Relaxed crystal structures

VSiO4 (Cmcm), relaxed in r2SCAN:
{"group": "Cmcm", "cell": {"a": 5.339, "b": 7.787, "c": 6.12}, "sites": [["V", "4a", 0, 0, 0], ["Si", "4c", 0, 0.3535, 0.25], ["O", "8f", 0, 0.2288, 0.0383], ["O", "8g", 0.2537, 0.4722, 0.25]]}
